Relaxed structures: P63/mmc WB2(0001) on I4/mcm Ta2Ni(101)

12 cells of WB2(0001) on 4 of Ta2Ni(101), with [11-20] along [010]; the film is strained by +2.6% and +0.3% in the plane and −0.6% along its normal. The learned potential PET-MAD placed the film on the substrate, for up to three pairs of terminations. DFT then relaxed up to 6 Å on each side of the interface, with the rest of the substrate held and the rest of the film rigid, and the same atoms of each slab alone.

The interface (B96Ni28Ta56W48), relaxed in r2SCAN+rVV10:
228
Lattice="-3.8143 4.8455 0 -12.3111 -9.691 0 0 0 40.32" pbc="T T F"
Ni -10.767 -8.354 7.145
Ni -9.597 -3.509 7.145
Ni -4.612 -3.509 7.145
Ni -3.441 1.337 7.145
Ta -14.514 -6.195 7.643
Ta -9.529 -6.194 7.643
Ta -8.358 -1.349 7.643
Ta -3.373 -1.349 7.643
Ta -12.099 -6.888 8.691
Ta -10.928 -2.042 8.691
Ta -5.944 -2.042 8.691
Ta -4.773 2.803 8.691
Ni -12.01 -9.454 8.928
Ni -10.839 -4.608 8.928
Ni -5.854 -4.608 8.928
Ni -4.683 0.237 8.928
Ta -13.266 -3.893 9.189
Ta -8.281 -3.893 9.189
Ta -7.111 0.952 9.189
Ta -2.126 0.952 9.189
Ta -14.503 -6.248 10.516
Ta -9.518 -6.248 10.516
Ta -8.347 -1.403 10.516
Ta -3.362 -1.403 10.516
Ni -12.018 -5.525 10.836
Ni -7.033 -5.525 10.836
Ni -5.862 -0.679 10.836
Ni -0.877 -0.679 10.836
Ta -11.911 -8.139 11.204
Ta -10.741 -3.293 11.204
Ta -5.756 -3.293 11.204
Ta -4.585 1.552 11.204
Ta -13.308 -3.875 12.385
Ta -8.323 -3.875 12.385
Ta -7.152 0.97 12.385
Ta -2.167 0.97 12.385
Ni -13.199 -6.466 12.732
Ni -8.214 -6.466 12.732
Ni -7.043 -1.62 12.732
Ni -2.058 -1.62 12.732
Ta -10.706 -5.752 13.078
Ta -9.536 -0.906 13.078
Ta -4.551 -0.906 13.078
Ta -3.38 3.939 13.078
Ta -11.877 -8.102 14.287
Ta -10.706 -3.256 14.287
Ta -5.721 -3.256 14.287
Ta -4.551 1.589 14.287
Ni -3.264 -2.558 14.607
Ni -2.071 2.292 14.623
Ni -13.172 -2.54 14.728
Ta -8.126 -5.051 14.809
Ni -8.156 -2.546 14.792
Ta -6.96 -0.192 14.779
Ta -13.121 -5.115 14.92
Ta -1.976 -0.314 14.957
Ta -4.418 -0.901 16.069
Ta -10.762 -5.735 16.178
Ta -9.514 -1.034 16.173
Ta -3.493 3.871 16.16
Ni -3.164 1.363 16.558
Ta -12.992 -7.987 16.731
Ni -14.321 -3.432 16.668
Ni -4.457 -3.457 16.772
Ta -5.798 2.093 16.818
Ni -9.474 -3.558 16.955
Ta -8.308 -6.335 17.137
Ta -6.976 -3.53 17.052
Ni -11.937 -3.844 17.198
Ta -6.877 -0.808 17.25
Ta -13.649 -5.625 17.681
Ni -4.56 0.363 18.138
Ta -2.143 -0.429 18.373
Ni -15.652 -4.72 18.532
Ni -9.209 0.013 18.619
Ta -3.666 2.486 18.892
Ta -9.929 -7.618 19.276
Ta -4.805 -1.736 19.309
Ta -8.787 -4.741 19.412
Ta -10.697 -2.324 19.361
Ta -7.752 -2.023 19.442
Ta -6.67 0.979 19.42
Ta -13.085 -7.778 19.462
Ta -11.771 -5.146 19.457
B -0.414 -0.13 20.659
B -3.37 -0.464 20.799
B -11.344 -8.702 20.858
B -13.527 -4.501 20.898
B -9.394 -1.214 20.922
B -8.027 -0.183 20.941
B -4.991 0.222 20.89
B -2.053 0.6 20.873
B -5.259 1.986 20.919
B -11.581 -6.922 20.984
B -8.561 -6.525 20.954
B -10.182 -5.867 20.977
B -7.185 -5.423 20.967
B -10.47 -4.079 20.978
B -7.448 -3.708 20.995
B -12.125 -3.406 20.968
B -4.499 -3.305 20.977
B -9.113 -3.007 21.028
B -6.109 -2.632 21.008
B -3.089 -2.189 20.963
B -6.368 -0.857 20.971
B -2.34 2.416 20.984
B -13.244 -6.187 21.055
B -3.934 3.057 21.066
W -12.951 -8.028 22.546
W -3.657 1.255 22.548
W -9.966 -7.615 22.552
W -14.9 -5.528 22.555
W -11.848 -5.167 22.576
W -8.858 -4.786 22.576
W -5.832 -4.381 22.565
W -10.775 -2.336 22.575
W -7.747 -1.915 22.579
W -4.746 -1.516 22.55
W -1.735 -1.124 22.553
W -6.67 0.865 22.569
B -11.344 -8.666 24.109
B -13.241 -6.259 24.098
B -10.234 -5.847 24.111
B -7.231 -5.455 24.117
B -12.139 -3.432 24.111
B -9.128 -3.022 24.118
B -6.122 -2.616 24.115
B -3.121 -2.215 24.119
B -8.027 -0.2 24.117
B -5.029 0.201 24.115
B -2.021 0.604 24.107
B -3.937 3.024 24.102
B -12.969 -7.997 24.741
B -14.871 -5.577 24.746
B -1.747 -1.138 24.741
B -3.654 1.286 24.741
B -9.956 -7.595 24.756
B -11.868 -5.178 24.768
B -8.859 -4.771 24.769
B -5.85 -4.365 24.761
B -10.763 -2.349 24.767
B -7.757 -1.946 24.764
B -4.753 -1.542 24.75
B -6.658 0.886 24.759
W -11.335 -8.683 26.341
W -13.242 -6.26 26.341
W -10.236 -5.856 26.341
W -7.231 -5.452 26.341
W -12.143 -3.433 26.341
W -9.138 -3.029 26.341
W -6.133 -2.626 26.341
W -3.127 -2.222 26.341
W -8.04 -0.203 26.341
W -5.034 0.201 26.341
W -2.029 0.605 26.341
W -3.936 3.027 26.341
B -12.975 -8.011 27.912
B -9.97 -7.607 27.912
B -11.606 -6.933 27.912
B -8.6 -6.529 27.912
B -14.882 -5.589 27.912
B -11.877 -5.185 27.912
B -8.871 -4.781 27.912
B -13.513 -4.511 27.912
B -5.866 -4.377 27.912
B -10.507 -4.107 27.912
B -7.502 -3.703 27.912
B -4.497 -3.299 27.912
B -10.778 -2.358 27.912
B -7.773 -1.954 27.912
B -4.768 -1.551 27.912
B -9.409 -1.28 27.912
B -1.762 -1.147 27.912
B -6.404 -0.876 27.912
B -3.398 -0.473 27.912
B -0.393 -0.069 27.912
B -6.675 0.872 27.912
B -3.669 1.276 27.912
B -5.305 1.95 27.912
B -2.3 2.354 27.912
W -11.335 -8.683 29.462
W -13.242 -6.26 29.462
W -10.236 -5.856 29.462
W -7.231 -5.453 29.462
W -12.143 -3.434 29.462
W -9.138 -3.03 29.462
W -6.133 -2.626 29.462
W -3.127 -2.222 29.462
W -8.04 -0.203 29.462
W -5.034 0.2 29.462
W -2.029 0.604 29.462
W -3.936 3.027 29.462
B -12.969 -8.006 31.059
B -9.963 -7.602 31.059
B -14.876 -5.583 31.059
B -11.871 -5.179 31.059
B -8.865 -4.775 31.059
B -5.86 -4.372 31.059
B -10.772 -2.353 31.059
B -7.767 -1.949 31.059
B -4.761 -1.545 31.059
B -1.756 -1.141 31.059
B -6.668 0.878 31.059
B -3.663 1.282 31.059
B -11.335 -8.683 31.708
B -13.242 -6.26 31.708
B -10.236 -5.856 31.708
B -7.231 -5.452 31.708
B -12.143 -3.434 31.708
B -9.138 -3.03 31.708
B -6.133 -2.626 31.708
B -3.127 -2.222 31.708
B -8.04 -0.203 31.708
B -5.034 0.201 31.708
B -2.029 0.604 31.708
B -3.936 3.027 31.708
W -12.961 -8 33.184
W -9.956 -7.596 33.184
W -14.868 -5.577 33.184
W -11.863 -5.173 33.184
W -8.858 -4.77 33.184
W -5.852 -4.366 33.184
W -10.765 -2.347 33.184
W -7.759 -1.943 33.184
W -4.754 -1.539 33.184
W -1.748 -1.136 33.184
W -6.661 0.883 33.184
W -3.655 1.287 33.184
